Relaxed crystal structures

Na2CaHfF8 (I-4), relaxed in r2SCAN:
{"group": "I-4", "cell": {"a": 5.452, "c": 10.453}, "sites": [["Na", "2a", 0, 0, 0], ["Na", "2c", 0, 0.5, 0.25], ["Ca", "2b", 0, 0, 0.5], ["Hf", "2d", 0, 0.5, 0.75], ["F", "8g", 0.1755, 0.3053, 0.9016], ["F", "8g", 0.2171, 0.2257, 0.6669]]}

Na2CdHfF8 (I-4), relaxed in r2SCAN:
{"group": "I-4", "cell": {"a": 5.412, "c": 10.481}, "sites": [["Na", "2a", 0, 0, 0], ["Na", "2c", 0, 0.5, 0.25], ["Cd", "2b", 0, 0, 0.5], ["Hf", "2d", 0, 0.5, 0.75], ["F", "8g", 0.1891, 0.3056, 0.9009], ["F", "8g", 0.2288, 0.24, 0.6653]]}

Na2HgHfF8 (I-4), relaxed in r2SCAN:
{"group": "I-4", "cell": {"a": 5.492, "c": 10.584}, "sites": [["Na", "2a", 0, 0, 0], ["Na", "2c", 0, 0.5, 0.25], ["Hg", "2b", 0, 0, 0.5], ["Hf", "2d", 0, 0.5, 0.75], ["F", "8g", 0.176, 0.3134, 0.9053], ["F", "8g", 0.2294, 0.2427, 0.6727]]}

Na2YbHfF8 (I-4), relaxed in r2SCAN:
{"group": "I-4", "cell": {"a": 5.497, "c": 10.503}, "sites": [["Na", "2a", 0, 0, 0], ["Na", "2c", 0, 0.5, 0.25], ["Yb", "2b", 0, 0, 0.5], ["Hf", "2d", 0, 0.5, 0.75], ["F", "8g", 0.1673, 0.3082, 0.9036], ["F", "8g", 0.2133, 0.2223, 0.6702]]}

Rb2HfF6 (Cmcm), relaxed in r2SCAN:
{"group": "Cmcm", "cell": {"a": 6.786, "b": 11.957, "c": 6.952}, "sites": [["Hf", "4c", 0, 0.0491, 0.25], ["Rb", "8f", 0, 0.3448, 0.0007], ["F", "8f", 0, 0.0949, 0.5453], ["F", "8g", 0.1824, 0.1896, 0.25], ["F", "8g", 0.2823, -0.0091, 0.25]]}

Cs2HfF6 (Cmcm), relaxed in r2SCAN:
{"group": "Cmcm", "cell": {"a": 7.093, "b": 12.553, "c": 7.166}, "sites": [["Hf", "4c", 0, 0.0445, 0.25], ["Cs", "8f", 0, 0.343, 0.0008], ["F", "8f", 0, 0.0901, 0.5405], ["F", "8g", 0.1738, 0.178, 0.25], ["F", "8g", 0.2689, -0.012, 0.25]]}

Rb2HfF6 (C2/c), relaxed in r2SCAN:
{"group": "C2/c", "cell": {"a": 6.799, "b": 11.87, "c": 6.983, "beta": 91.36}, "sites": [["Rb", "8f", 0.022, 0.1563, 0.0017], ["Hf", "4e", 0, 0.4542, 0.25], ["F", "8f", 0.0311, 0.4056, 0.9558], ["F", "8f", 0.1821, 0.3145, 0.2772], ["F", "8f", 0.2194, 0.0134, 0.2752]]}

Cs2HfF6 (C2/c), relaxed in r2SCAN:
{"group": "C2/c", "cell": {"a": 7.151, "b": 12.338, "c": 7.223, "beta": 91.67}, "sites": [["Cs", "8f", 0.0284, 0.1588, 0.0015], ["Hf", "4e", 0, 0.463, 0.25], ["F", "8f", 0.0431, 0.4113, 0.9596], ["F", "8f", 0.1725, 0.3306, 0.2881], ["F", "8f", 0.2352, 0.0214, 0.2863]]}

CsRbHfF6 (Cc), relaxed in r2SCAN:
{"group": "Cc", "cell": {"a": 6.984, "b": 12.101, "c": 7.122, "beta": 91.52}, "sites": [["Cs", "4a", 0.025, 0.1556, 0.0016], ["Rb", "4a", 0.9706, 0.1602, 0.4974], ["Hf", "4a", 0.0057, 0.4603, 0.254], ["F", "4a", 0.0562, 0.4102, 0.9645], ["F", "4a", 0.9711, 0.4077, 0.5476], ["F", "4a", 0.1703, 0.3193, 0.2863], ["F", "4a", 0.8174, 0.3312, 0.2107], ["F", "4a", 0.2411, 0.0261, 0.3006], ["F", "4a", 0.7837, 0.0123, 0.2289]]}

Na2HgHfF8 (P222), relaxed in r2SCAN:
{"group": "P222", "cell": {"a": 5.338, "b": 5.353, "c": 5.459}, "sites": [["Na", "1a", 0, 0, 0], ["Na", "1e", 0.5, 0.5, 0], ["Hg", "1f", 0.5, 0, 0.5], ["Hf", "1g", 0, 0.5, 0.5], ["F", "4u", 0.1919, 0.2198, 0.2897], ["F", "4u", 0.2607, 0.3214, 0.7267]]}

RbAgHfF6 (Cc), relaxed in r2SCAN:
{"group": "Cc", "cell": {"a": 6.496, "b": 11.388, "c": 6.956, "beta": 90.98}, "sites": [["Ag", "4a", 0.025, 0.1502, 0.002], ["Rb", "4a", 0.9805, 0.1567, 0.4913], ["Hf", "4a", 0.9939, 0.4562, 0.2351], ["F", "4a", 0.0291, 0.4034, 0.9379], ["F", "4a", 0.9182, 0.404, 0.5279], ["F", "4a", 0.212, 0.3312, 0.2984], ["F", "4a", 0.8404, 0.2991, 0.1966], ["F", "4a", 0.1879, -0.0004, 0.2621], ["F", "4a", 0.7666, 0.0333, 0.1676]]}

CsAgHfF6 (P3m1), relaxed in r2SCAN:
{"group": "P3m1", "cell": {"a": 6.195, "c": 4.833}, "sites": [["Hf", "1a", 0, 0, 0], ["Cs", "1b", "1/3", "2/3", 0.6956], ["Ag", "1c", "2/3", "1/3", 0.4636], ["F", "3d", 0.1557, -0.1557, 0.2192], ["F", "3d", -0.154, 0.154, 0.7544]]}
